Relaxed structures from a DFT study of a free-standing 0.98 nm thick (100) film of PtAl (P213); 8 atomic layers, both faces Al/Pt-terminated and cut 0.92 Å above the next Al/Pt layer

They can include metastable forms, forms that only their symmetry keeps from distorting, and reference structures, such as a clean host or a free molecule. Many lattices were held, and may come from another functional.

A film (8 Al and 8 Pt atoms), relaxed in PBEsol:
16
Lattice="4.8774 0 0 0 4.8774 0 0 0 23.2" pbc="T T F"
Al 1.661 3.131 7.608
Pt 0.774 0.746 7.662
Al 3.202 0.79 8.283
Pt 4.098 3.228 8.415
Al 0.741 1.706 9.962
Pt 1.71 4.123 9.999
Pt 3.185 1.664 10.816
Al 4.139 4.127 10.813
Pt 0.746 0.775 12.384
Al 1.7 3.189 12.387
Al 3.18 0.733 13.238
Pt 4.149 3.193 13.201
Pt 1.659 4.089 14.785
Al 0.763 1.649 14.917
Pt 3.213 1.693 15.538
Al 4.099 4.185 15.592

A film (8 Al and 8 Pt atoms), relaxed in r2SCAN:
16
Lattice="4.8774 0 0 0 4.8774 0 0 0 23.2" pbc="T T F"
Pt 0.784 0.762 7.633
Al 1.665 3.142 7.6
Al 3.204 0.788 8.281
Pt 4.096 3.228 8.398
Al 0.739 1.695 9.949
Pt 1.699 4.112 9.997
Pt 3.187 1.652 10.811
Al 4.135 4.119 10.811
Pt 0.748 0.786 12.389
Al 1.696 3.197 12.389
Pt 4.138 3.204 13.203
Al 3.178 0.743 13.251
Pt 1.658 4.088 14.802
Al 0.766 1.651 14.919
Pt 3.222 1.676 15.567
Al 4.104 4.174 15.6
